Relaxed structures: I4/mmm Bi2O2Te(103) on P-4m2 InGaP2(100) [zincblende (110)]

2 cells of Bi2O2Te(103) on 3 of InGaP2(100), with [010] along [010]; the film is strained by +0.1% and −1.7% in the plane and +0.8% along its normal. The learned potential PET-MAD placed the film on the substrate, for up to three pairs of terminations. DFT then relaxed up to 6 Å on each side of the interface, with the rest of the substrate held and the rest of the film rigid, and the same atoms of each slab alone.

The strained slab of I4/mmm Bi2O2Te(103) alone (32 Bi, 32 O and 16 Te atoms), relaxed in r2SCAN+rVV10:
80
Lattice="3.9847 0 0 0 17.1277 0 0 0 34.56" pbc="T T F"
O 0.025 4.86 6.504
O 2.026 13.428 6.496
Bi 0.031 7.061 7.075
Bi 2.031 15.627 7.074
Te 0.012 1.093 7.161
Te 1.997 9.656 7.162
Bi 2.131 4.026 7.296
Bi 0.173 12.589 7.292
O 2.008 6.177 7.881
O 0.023 14.741 7.881
O 0.004 7.413 9.276
O 2.002 15.977 9.276
Bi 1.997 1.13 9.773
Bi 0.002 9.695 9.772
Te 3.934 3.852 9.949
Te 1.932 12.415 9.949
Bi 2.001 6.612 10.195
Bi 0.014 15.175 10.193
O 0.003 0.225 10.736
O 1.991 8.789 10.736
O 1.989 1.594 12.171
O 3.981 10.158 12.171
Bi 1.988 3.83 12.79
Bi 3.981 12.394 12.79
Te 3.981 6.543 12.907
Te 1.989 15.107 12.907
Bi 3.981 0.729 13.015
Bi 1.989 9.293 13.015
O 3.98 2.945 13.64
O 1.988 11.509 13.64
O 1.989 4.273 15.094
O 3.981 12.837 15.094
Bi 1.988 6.509 15.712
Bi 3.981 15.073 15.712
Te 1.989 0.658 15.83
Te 3.981 9.222 15.83
Bi 3.981 3.408 15.938
Bi 1.989 11.972 15.938
O 3.98 5.625 16.563
O 1.988 14.188 16.563
O 1.989 6.952 18.016
O 3.981 15.516 18.016
Bi 3.981 0.624 18.635
Bi 1.988 9.188 18.635
Te 1.989 3.338 18.752
Te 3.981 11.902 18.752
Bi 3.981 6.088 18.86
Bi 1.989 14.651 18.86
O 3.98 8.304 19.485
O 1.988 16.868 19.485
O 3.981 1.068 20.939
O 1.989 9.632 20.939
Bi 3.981 3.304 21.557
Bi 1.988 11.868 21.557
Te 1.989 6.017 21.675
Te 3.981 14.581 21.675
Bi 1.989 0.203 21.783
Bi 3.981 8.767 21.783
O 1.988 2.419 22.408
O 3.98 10.983 22.408
O 3.982 3.798 23.831
O 1.989 12.361 23.831
Bi 3.98 5.98 24.358
Bi 1.987 14.544 24.358
Te 0.002 0.164 24.59
Te 1.995 8.728 24.59
Bi 1.996 2.89 24.811
Bi 0.004 11.454 24.811
O 1.986 5.17 25.283
O 3.978 13.734 25.283
O 3.975 6.395 26.702
O 1.982 14.959 26.702
Bi 1.967 0.001 27.251
Bi 3.96 8.565 27.251
Te 3.978 2.888 27.403
Te 1.986 11.452 27.403
Bi 1.982 5.54 27.49
Bi 3.975 14.103 27.49
O 1.982 7.715 28.024
O 3.975 16.279 28.024

The interface (32 Bi, 18 Ga, 18 In, 32 O, 36 P and 16 Te atoms), relaxed in r2SCAN+rVV10:
152
Lattice="3.9847 0 0 0 17.1277 0 0 0 60.48" pbc="T T F"
P 3.98 1.449 7.179
P 3.98 7.159 7.179
P 3.98 12.868 7.179
Ga 1.989 2.497 7.873
Ga 1.989 8.206 7.873
Ga 1.989 13.915 7.873
In 0.002 0.016 9.316
In 0.002 5.725 9.316
In 0.002 11.434 9.316
P 1.992 4.179 9.49
P 1.992 9.888 9.49
P 1.992 15.597 9.49
P 0.002 1.523 11.399
P 0.002 7.232 11.399
P 0.002 12.941 11.399
Ga 1.995 2.837 11.464
Ga 1.995 8.547 11.464
Ga 1.995 14.256 11.464
In 0 0 13.422
P 1.992 4.161 13.422
In 0 5.709 13.422
P 1.992 9.87 13.422
In 0 11.419 13.422
P 1.992 15.579 13.422
P 0 1.548 15.415
Ga 1.992 2.855 15.415
P 0 7.257 15.415
Ga 1.992 8.564 15.415
P 0 12.967 15.415
Ga 1.992 14.273 15.415
In 0 0 17.407
P 1.992 4.161 17.407
In 0 5.709 17.407
P 1.992 9.87 17.407
In 0 11.419 17.407
P 1.992 15.579 17.407
P 0 1.548 19.399
Ga 1.992 2.855 19.399
P 0 7.257 19.399
Ga 1.992 8.564 19.399
P 0 12.967 19.399
Ga 1.992 14.273 19.399
In 0 0 21.392
P 1.992 4.161 21.392
In 0 5.709 21.392
P 1.992 9.87 21.392
In 0 11.419 21.392
P 1.992 15.579 21.392
P 0 1.548 23.384
Ga 1.992 2.855 23.384
P 0 7.257 23.384
Ga 1.992 8.564 23.384
P 0 12.967 23.384
Ga 1.992 14.273 23.384
P 1.989 4.177 25.3
In 3.981 5.666 25.32
In 3.981 0.001 25.407
P 1.988 9.9 25.357
In 3.981 11.466 25.439
P 1.989 15.55 25.416
Ga 1.987 8.411 27.189
P 3.979 1.676 27.292
Ga 1.986 2.963 27.316
P 3.979 7.173 27.309
Ga 1.987 14.29 27.46
P 3.979 12.966 27.552
P 1.986 9.595 29.202
In 3.978 11.042 29.189
P 1.983 15.915 29.177
P 1.984 4.125 29.347
In 3.976 5.659 29.331
In 3.975 0.397 29.44
O 3.974 10.778 31.375
Te 1.983 15.292 31.613
Te 3.978 7.028 31.893
Bi 1.991 9.436 31.931
O 1.98 1.828 32.004
Bi 3.972 0.804 32.326
Bi 1.981 3.914 32.302
Bi 3.975 12.715 32.426
O 3.973 3.267 33.123
O 1.982 11.914 33.152
O 1.978 4.494 34.64
O 3.972 13.074 34.632
Bi 1.979 6.772 35.226
Te 3.97 9.383 35.165
Bi 3.97 15.419 35.283
Te 1.978 0.768 35.406
Bi 3.971 3.628 35.376
Bi 1.981 12.151 35.388
O 3.971 5.862 36.003
O 1.978 14.428 36.017
O 1.978 7.134 37.471
O 3.971 15.698 37.471
Bi 3.97 0.806 38.089
Bi 1.978 9.37 38.089
Te 1.978 3.519 38.207
Te 3.971 12.083 38.207
Bi 3.971 6.269 38.315
Bi 1.979 14.833 38.315
O 3.97 8.485 38.94
O 1.978 17.049 38.94
O 3.971 1.249 40.393
O 1.978 9.813 40.393
Bi 3.97 3.485 41.011
Bi 1.978 12.049 41.011
Te 1.978 6.199 41.129
Te 3.971 14.763 41.129
Bi 1.979 0.385 41.237
Bi 3.971 8.948 41.237
O 1.978 2.601 41.862
O 3.97 11.165 41.862
O 3.971 3.929 43.316
O 1.978 12.492 43.316
Bi 3.97 6.165 43.934
Bi 1.978 14.729 43.934
Te 3.971 0.314 44.052
Te 1.978 8.878 44.052
Bi 1.979 3.064 44.16
Bi 3.971 11.628 44.16
O 1.978 5.28 44.785
O 3.97 13.844 44.785
O 3.971 6.608 46.238
O 1.978 15.172 46.238
Bi 1.978 0.28 46.856
Bi 3.97 8.844 46.856
Te 3.971 2.994 46.974
Te 1.978 11.557 46.974
Bi 1.979 5.743 47.082
Bi 3.971 14.307 47.082
O 1.978 7.96 47.707
O 3.97 16.523 47.707
O 1.979 0.774 49.131
O 3.971 9.338 49.131
Bi 1.977 2.956 49.658
Bi 3.97 11.52 49.658
Te 3.977 5.705 49.889
Te 1.984 14.268 49.889
Bi 1.986 8.431 50.11
Bi 3.978 16.994 50.11
O 3.968 2.147 50.582
O 1.976 10.711 50.582
O 1.972 3.371 52.001
O 3.965 11.935 52.001
Bi 1.957 5.541 52.55
Bi 3.95 14.105 52.55
Te 3.968 8.428 52.703
Te 1.976 16.992 52.703
Bi 3.964 2.516 52.789
Bi 1.972 11.08 52.789
O 3.965 4.691 53.323
O 1.972 13.255 53.323
